Relaxed structures from a DFT study of the intrinsic stacking fault on (111) in a random fcc Cu0.75Ag0.25 alloy

They can include metastable forms and reference structures, such as a clean host or a free molecule. Learned potentials proposed many of the starting structures, and made any amorphous part.

The alloy (18 Ag and 54 Cu atoms), relaxed in r2SCAN:
72
Lattice="7.9138 -4.569 0 0 9.1381 0 1.319 0.7615 12.9402" pbc="T T T"
Ag 2.625 2.969 1.044
Cu 4.068 5.274 1.023
Cu 6.595 5.293 1.045
Ag 1.268 5.353 1.017
Cu 7.835 -1.585 1.07
Cu 5.342 -1.505 1.103
Ag 2.649 -1.375 1.091
Cu 1.198 0.778 1.069
Cu 4.042 0.814 1.118
Cu 6.574 0.761 1.135
Cu 5.349 3.043 1.076
Cu 7.868 3.125 1.153
Cu 6.696 -0.718 3.141
Cu 7.958 -3.041 3.195
Cu 3.949 -0.66 3.226
Cu 2.593 1.412 3.206
Cu 5.323 1.498 3.162
Cu 7.804 1.562 3.227
Cu 1.272 3.721 3.249
Ag 3.999 3.777 3.243
Cu 6.657 3.83 3.237
Ag 5.337 6.179 3.249
Ag 2.577 6.117 3.298
Cu 1.229 8.461 3.262
Cu 7.987 -0.065 5.234
Ag 5.333 -0.127 5.314
Cu 2.564 -0.047 5.348
Cu 1.318 2.212 5.277
Cu 6.54 2.438 5.295
Cu 6.651 -2.361 5.365
Ag 3.938 2.261 5.422
Cu 7.872 4.641 5.393
Cu 2.595 4.525 5.491
Cu 5.301 4.632 5.486
Cu 3.917 6.781 5.503
Ag 1.194 6.87 5.482
Ag 7.966 -1.58 7.417
Ag 6.714 0.921 7.442
Cu 5.182 -1.722 7.532
Cu 1.325 0.729 7.503
Cu 3.955 5.265 7.542
Cu 6.591 5.306 7.55
Ag 3.95 0.705 7.626
Cu 2.696 3.067 7.594
Cu 5.304 3.159 7.589
Cu 7.923 3.211 7.617
Cu 1.426 5.334 7.56
Cu 2.62 7.604 7.561
Ag 6.491 -0.799 9.6
Cu 7.934 1.638 9.643
Cu 5.323 5.921 9.641
Cu 1.332 8.473 9.646
Cu 7.896 -3.169 9.728
Cu 2.607 1.514 9.748
Cu 5.252 1.622 9.734
Cu 4.003 3.745 9.701
Ag 1.311 3.779 9.746
Cu 6.587 3.794 9.676
Cu 3.87 -0.662 9.774
Ag 2.691 6.163 9.757
Cu 3.903 0.902 11.837
Cu 5.271 3.079 11.808
Cu 3.981 5.203 11.807
Cu 6.613 5.29 11.844
Ag 5.216 7.492 11.838
Cu 7.945 -1.629 11.94
Ag 6.592 0.748 11.876
Cu 1.343 0.83 11.863
Cu 2.62 3.02 11.866
Ag 7.984 3.081 11.858
Cu 1.328 5.237 11.912
Cu 2.617 7.783 11.851

The alloy (18 Ag and 54 Cu atoms), relaxed in r2SCAN:
72
Lattice="7.9136 -4.5689 0 0 9.1378 0 -1.3189 0.7615 12.9472" pbc="T T T"
Cu 2.564 1.529 1.012
Cu 5.32 1.553 0.994
Cu 3.916 3.752 1.042
Cu 5.334 -2.944 1.136
Cu 1.279 -0.702 1.113
Ag 3.915 -0.72 1.117
Cu 0.036 1.575 1.074
Cu 1.374 3.703 1.147
Ag 6.603 3.88 1.123
Ag 2.635 6.025 1.066
Cu 0.014 6.076 1.106
Cu 6.706 -0.808 1.163
Ag 3.901 2.267 3.144
Cu 6.638 -2.388 3.225
Cu 1.268 2.229 3.215
Cu 0.164 4.482 3.21
Cu 5.231 4.687 3.238
Ag 5.356 -0.131 3.309
Cu 2.503 -0.037 3.277
Cu 0.032 0.054 3.319
Ag 6.739 2.256 3.266
Cu 2.655 4.576 3.261
Cu 3.941 6.799 3.334
Cu 1.403 6.88 3.252
Cu -0.043 2.923 5.264
Cu 2.522 3.076 5.29
Cu 1.402 5.389 5.264
Cu 6.605 -3.781 5.382
Cu 1.253 0.798 5.411
Ag 5.321 3.093 5.406
Cu 3.942 5.343 5.355
Cu 2.637 7.596 5.352
Cu 0.146 7.689 5.437
Cu 5.254 -1.68 5.488
Ag 3.865 0.728 5.497
Ag 6.737 0.664 5.56
Ag 1.198 3.788 7.402
Cu 1.355 -0.683 7.493
Cu -0.055 1.519 7.484
Cu 6.676 3.879 7.495
Cu 6.456 -0.897 7.607
Cu 3.966 -0.774 7.609
Cu 2.554 1.472 7.643
Ag 3.973 3.741 7.612
Cu 5.329 6.059 7.577
Ag 2.636 6.154 7.558
Cu 0.013 6.281 7.579
Cu 5.247 1.404 7.664
Cu 2.667 -0.03 9.645
Cu 6.523 -2.287 9.74
Cu 3.978 -2.231 9.712
Cu 5.214 -0.086 9.679
Ag 0.043 0.07 9.684
Cu 1.375 2.292 9.747
Cu 3.861 2.291 9.749
Ag 6.497 2.346 9.706
Ag -0.01 4.54 9.68
Cu 5.246 4.668 9.725
Cu 2.636 4.551 9.761
Cu 1.37 6.869 9.77
Ag 3.943 0.761 11.823
Cu 1.329 5.299 11.847
Cu 2.566 7.655 11.775
Cu 6.636 -3.759 11.875
Cu 5.328 -1.545 11.896
Cu 1.271 0.798 11.878
Cu 0.015 2.972 11.88
Cu 2.566 3.053 11.882
Cu 5.272 3.13 11.882
Ag 3.915 5.405 11.859
Cu -0.003 7.719 11.922
Ag 6.655 0.762 11.974

The alloy (18 Ag and 54 Cu atoms), relaxed in r2SCAN:
72
Lattice="7.9136 -4.5689 0 0 9.1378 0 0 -1.523 12.9339" pbc="T T T"
Ag 5.34 -1.524 0.989
Cu 6.706 -3.855 1.073
Cu 2.669 -1.456 1.103
Cu 1.342 0.77 1.102
Cu 3.829 0.864 1.068
Cu 6.518 0.86 1.09
Cu 0.102 2.918 1.06
Cu 2.588 3.038 1.081
Cu 5.226 2.977 1.121
Cu 1.415 5.352 1.097
Ag 0.037 7.588 1.081
Ag 3.964 5.3 1.167
Ag 0.082 4.572 3.141
Cu 2.543 -0.041 3.221
Ag 5.154 0.067 3.204
Cu 1.43 2.192 3.207
Cu 3.917 2.36 3.207
Ag 6.595 -2.418 3.266
Cu 3.808 -2.31 3.317
Cu 0.024 -0.063 3.286
Cu 6.574 2.387 3.251
Cu 2.669 4.548 3.299
Cu 5.272 4.488 3.302
Cu 1.344 6.878 3.314
Cu 1.276 0.656 5.313
Cu 3.815 0.813 5.315
Cu 5.253 3.049 5.332
Cu 2.702 3.08 5.293
Cu 3.96 5.302 5.341
Cu 2.563 -1.484 5.417
Ag 6.673 0.806 5.403
Cu 1.458 5.392 5.421
Cu 0.017 7.647 5.393
Cu 6.562 -3.957 5.473
Ag 5.176 -1.544 5.507
Ag 0.118 2.96 5.502
Cu 1.272 -0.769 7.498
Ag 2.529 1.496 7.46
Ag 3.96 3.869 7.543
Cu 0.094 6.163 7.505
Cu 2.673 6.16 7.479
Cu 7.791 -3.152 7.592
Cu 5.298 -3.061 7.6
Ag 5.301 1.467 7.589
Cu 6.657 3.787 7.554
Cu 1.318 3.967 7.564
Cu 6.581 -0.872 7.66
Cu 3.875 -0.816 7.654
Cu 4 -2.331 9.627
Cu 7.88 -4.584 9.693
Cu 6.534 -2.361 9.676
Cu 5.193 0.038 9.722
Ag 7.831 0.059 9.715
Ag 1.314 2.251 9.728
Cu 6.589 2.382 9.694
Cu 2.707 4.571 9.748
Cu 5.313 4.607 9.695
Ag 1.396 6.91 9.698
Cu 2.717 -0.006 9.788
Cu 3.97 2.282 9.773
Cu 6.707 -3.85 11.781
Ag 5.191 -1.446 11.785
Cu 3.897 5.364 11.763
Cu 2.597 -1.515 11.941
Cu 1.362 0.671 11.898
Cu 3.871 0.827 11.896
Cu 6.552 0.841 11.868
Cu 2.649 3.064 11.879
Ag 5.31 3.088 11.856
Cu 1.426 5.348 11.896
Cu 0.059 7.642 11.852
Ag 0.011 3.056 11.997

The alloy (18 Ag and 54 Cu atoms), relaxed in r2SCAN:
72
Lattice="7.9136 -4.5689 0 0 9.1378 0 1.3189 0.7615 12.9435" pbc="T T T"
Ag 5.281 -1.503 1.049
Cu 6.529 0.819 1.046
Cu 5.207 2.991 1.046
Ag 7.888 3.103 0.995
Cu 8.022 -1.591 1.102
Cu 1.341 0.798 1.087
Cu 3.841 0.79 1.072
Cu 2.623 2.988 1.078
Cu 1.362 5.265 1.1
Ag 3.926 5.296 1.139
Cu 6.687 5.406 1.128
Cu 2.615 7.659 1.089
Cu 7.972 -3.152 3.247
Cu 2.573 1.503 3.215
Ag 5.177 1.546 3.218
Ag 7.988 1.516 3.17
Cu 1.412 3.707 3.189
Cu 6.497 3.914 3.187
Cu 1.42 8.443 3.198
Ag 6.668 -0.885 3.287
Cu 3.895 -0.783 3.271
Cu 3.885 3.836 3.291
Cu 5.266 6.05 3.298
Cu 2.7 6.163 3.269
Cu 2.641 2.924 5.303
Cu 5.221 3.142 5.321
Ag 7.96 3.142 5.333
Cu 4.02 5.372 5.321
Cu 6.598 5.411 5.328
Cu 5.207 -1.539 5.391
Cu 1.35 0.809 5.382
Cu 3.863 0.75 5.44
Ag 1.423 5.227 5.449
Cu 2.713 7.654 5.388
Cu 7.947 -1.643 5.475
Ag 6.507 0.753 5.539
Cu 3.969 -0.72 7.497
Cu 2.587 1.509 7.509
Ag 3.871 3.758 7.461
Cu 2.633 6.224 7.537
Cu 1.408 8.436 7.48
Cu 7.984 -3.056 7.558
Cu 6.623 -0.788 7.608
Cu 7.921 1.414 7.639
Cu 1.216 3.717 7.59
Ag 6.643 3.742 7.588
Ag 5.286 6.138 7.574
Cu 5.189 1.448 7.667
Cu 5.308 -0.065 9.633
Cu 6.635 -2.245 9.718
Cu 7.855 -0.074 9.668
Ag 2.703 0.055 9.704
Cu 1.277 2.284 9.705
Cu 6.512 2.295 9.713
Ag 2.648 4.533 9.717
Cu 7.91 4.669 9.693
Ag 1.245 6.91 9.691
Cu 4.03 2.269 9.795
Cu 5.306 4.549 9.788
Cu 4.025 6.846 9.765
Cu 5.204 -1.499 11.789
Cu 8.005 -1.544 11.821
Cu 1.368 0.834 11.838
Ag 6.501 0.806 11.787
Cu 7.85 3.104 11.827
Cu 2.675 2.973 11.911
Cu 5.191 3.084 11.895
Cu 3.967 5.323 11.884
Ag 6.643 5.374 11.871
Cu 2.732 7.614 11.902
Cu 3.899 0.764 11.95
Ag 1.326 5.334 11.966

The alloy (18 Ag and 54 Cu atoms), relaxed in r2SCAN:
72
Lattice="7.9136 -4.5689 0 0 9.1378 0 -1.3189 0.7615 12.9344" pbc="T T T"
Ag 5.256 -1.494 1.014
Cu 6.537 0.829 1.025
Cu 5.203 3.012 1.045
Ag -0.049 7.676 1.002
Cu 6.673 -3.714 1.144
Cu 2.575 -1.486 1.111
Cu 1.329 0.794 1.111
Cu 3.83 0.79 1.058
Cu 0.116 2.981 1.09
Cu 2.626 2.99 1.094
Cu 1.324 5.275 1.127
Ag 3.9 5.31 1.17
Ag 6.664 -0.857 3.209
Cu 3.814 -0.813 3.218
Cu 0.041 1.463 3.239
Cu 2.564 1.501 3.221
Ag 5.175 1.539 3.169
Cu 1.453 3.743 3.201
Cu 6.543 3.952 3.217
Ag 0.064 6.152 3.231
Cu 1.329 -0.687 3.255
Cu 3.95 3.818 3.297
Cu 2.657 6.12 3.306
Cu 5.256 6.084 3.315
Cu 1.314 2.186 5.322
Cu 2.709 4.571 5.29
Cu 5.268 4.674 5.336
Cu 6.629 -2.401 5.44
Ag 5.183 -0.084 5.427
Cu 0.033 0.035 5.355
Cu 2.569 -0.01 5.366
Cu 3.783 2.276 5.357
Cu 3.942 6.798 5.362
Cu 1.391 6.947 5.392
Ag 6.509 2.398 5.473
Ag 0.086 4.55 5.466
Cu 5.357 -2.982 7.549
Cu 1.314 -0.74 7.482
Cu 2.67 1.355 7.519
Cu 0.012 1.507 7.505
Ag 4.146 3.739 7.507
Cu 6.708 3.958 7.515
Cu 3.943 -0.804 7.582
Cu 6.558 -0.824 7.601
Cu 5.233 1.366 7.599
Ag 1.425 3.636 7.591
Ag 2.646 6.1 7.567
Cu -0.014 6.188 7.578
Cu 2.665 -0.065 9.599
Cu 5.222 -0.089 9.64
Cu 3.861 2.301 9.647
Cu 6.573 -2.288 9.706
Cu 3.994 -2.241 9.713
Ag 0.066 0.036 9.725
Ag 6.493 2.329 9.661
Ag 0.042 4.521 9.727
Cu 5.271 4.689 9.692
Cu 1.414 2.221 9.832
Cu 2.708 4.551 9.804
Cu 1.386 6.837 9.762
Ag 3.859 0.823 11.741
Cu 6.636 -3.729 11.845
Cu 5.371 -1.534 11.805
Cu 5.202 3.123 11.798
Cu 2.549 7.65 11.776
Ag 6.6 0.768 11.944
Cu 0.044 2.968 11.92
Cu 2.557 3.096 11.896
Cu 1.328 5.331 11.901
Ag 3.999 5.402 11.889
Cu 0.074 7.608 11.902
Cu 1.254 0.754 11.967

The alloy (18 Ag and 54 Cu atoms), relaxed in r2SCAN:
72
Lattice="7.9136 -4.5689 0 0 9.1378 0 0 -1.523 12.9335" pbc="T T T"
Ag 5.276 -1.495 1.037
Cu 6.585 0.809 1.049
Cu 5.223 2.991 1.017
Ag 7.891 3.096 1.027
Cu 6.677 -3.734 1.124
Cu 2.598 -1.481 1.118
Cu 1.343 0.783 1.116
Cu 3.845 0.79 1.056
Cu 0.12 2.967 1.115
Cu 2.636 2.984 1.071
Cu 1.358 5.263 1.115
Ag 3.925 5.302 1.131
Cu 3.828 -0.782 3.233
Cu 0.029 1.443 3.23
Cu 2.572 1.503 3.211
Ag 5.199 1.544 3.161
Cu 1.459 3.731 3.193
Cu 6.55 3.934 3.202
Ag 0.126 6.106 3.234
Cu 5.258 -3.082 3.311
Ag 6.653 -0.869 3.26
Cu 1.339 -0.692 3.285
Cu 3.942 3.818 3.255
Cu 2.695 6.139 3.275
Cu 3.942 -2.27 5.324
Cu 1.269 2.174 5.281
Cu 3.81 2.336 5.312
Cu 2.702 4.639 5.264
Cu 5.239 4.596 5.315
Cu 0.008 0.039 5.367
Cu 2.572 0.047 5.376
Ag 6.635 2.369 5.4
Cu 1.448 6.954 5.436
Cu 6.544 -2.428 5.452
Ag 5.181 -0.012 5.481
Ag 0.12 4.486 5.498
Ag 2.471 3.09 7.446
Cu 6.648 -3.854 7.532
Cu 7.769 -1.672 7.523
Cu 2.67 -1.401 7.496
Cu 1.269 0.675 7.474
Ag 3.959 5.444 7.517
Cu 1.32 5.492 7.519
Cu 5.292 -1.457 7.629
Cu 3.853 0.752 7.619
Cu 6.603 0.754 7.611
Ag 5.247 3.017 7.6
Cu 0.061 7.651 7.554
Cu 6.523 -2.385 9.623
Cu 5.241 0.091 9.647
Cu 7.817 -4.625 9.691
Cu 3.991 -2.26 9.68
Ag 1.335 2.108 9.711
Cu 6.609 2.296 9.703
Ag 0.004 4.517 9.659
Cu 5.278 4.624 9.74
Ag 1.39 6.883 9.73
Cu 2.751 -0.049 9.754
Cu 3.969 2.249 9.758
Cu 2.739 4.519 9.778
Cu 6.688 -3.839 11.815
Ag 5.227 -1.441 11.769
Cu 6.598 0.815 11.806
Ag 5.325 3.076 11.849
Cu 3.889 5.371 11.791
Cu 1.369 0.647 11.924
Cu 3.88 0.794 11.866
Cu 2.655 3.023 11.869
Cu 1.417 5.31 11.916
Cu 0.054 7.671 11.856
Cu 2.601 -1.533 11.957
Ag 0.039 3.008 11.954

The alloy (18 Ag and 54 Cu atoms), relaxed in r2SCAN:
72
Lattice="7.9136 -4.5689 0 0 9.1378 0 1.3189 0.7615 12.935" pbc="T T T"
Cu 5.227 2.973 1.028
Ag 7.9 3.102 1.005
Ag 5.258 -1.513 1.105
Cu 1.335 0.803 1.086
Cu 3.819 0.78 1.054
Cu 6.6 0.783 1.051
Cu 0.114 2.999 1.092
Cu 2.642 2.986 1.068
Cu 1.376 5.276 1.092
Ag 3.937 5.278 1.129
Cu 6.677 5.4 1.133
Cu 2.597 7.659 1.095
Cu 7.947 -3.135 3.213
Cu 2.571 1.494 3.198
Ag 5.202 1.509 3.156
Ag 8.048 1.525 3.214
Cu 1.468 3.73 3.178
Cu 6.558 3.911 3.197
Ag 6.675 -0.884 3.287
Cu 3.817 -0.797 3.254
Cu 3.959 3.799 3.258
Cu 5.27 6.034 3.336
Cu 2.709 6.125 3.262
Cu 1.339 8.44 3.263
Cu 1.271 2.175 5.252
Cu 3.831 2.306 5.295
Cu 2.713 4.615 5.253
Cu 5.264 4.568 5.331
Cu 7.921 4.601 5.345
Cu 3.95 6.829 5.341
Cu 2.564 0.037 5.381
Ag 6.642 2.329 5.392
Cu 1.462 6.939 5.402
Cu 6.567 -2.436 5.476
Ag 8.049 -0.082 5.52
Ag 5.176 -0.048 5.49
Ag 2.509 3.025 7.406
Cu 1.265 0.757 7.452
Cu 8.009 3.14 7.46
Cu 6.647 5.291 7.546
Ag 3.967 5.372 7.524
Cu 1.348 5.519 7.527
Cu 2.674 7.689 7.485
Cu 7.769 -1.632 7.575
Cu 5.271 -1.543 7.628
Cu 6.544 0.612 7.643
Cu 3.858 0.695 7.637
Ag 5.284 2.956 7.601
Cu 7.884 -3.03 9.629
Ag 7.825 1.604 9.603
Cu 6.532 -0.865 9.717
Cu 4.022 -0.751 9.712
Cu 5.144 1.498 9.738
Cu 2.693 1.566 9.732
Ag 1.314 3.807 9.683
Cu 6.525 3.875 9.7
Cu 5.287 6.104 9.697
Cu 2.761 6.169 9.71
Ag 1.374 8.467 9.703
Cu 3.99 3.828 9.81
Cu 5.187 -1.533 11.806
Ag 6.502 0.772 11.835
Cu 1.389 0.895 11.846
Cu 3.98 5.316 11.826
Ag 6.662 5.357 11.839
Cu 7.98 -1.541 11.886
Cu 3.869 0.749 11.877
Cu 2.715 3.016 11.909
Cu 5.223 3.062 11.863
Cu 7.881 3.082 11.851
Ag 1.386 5.38 11.91
Cu 2.732 7.644 11.861
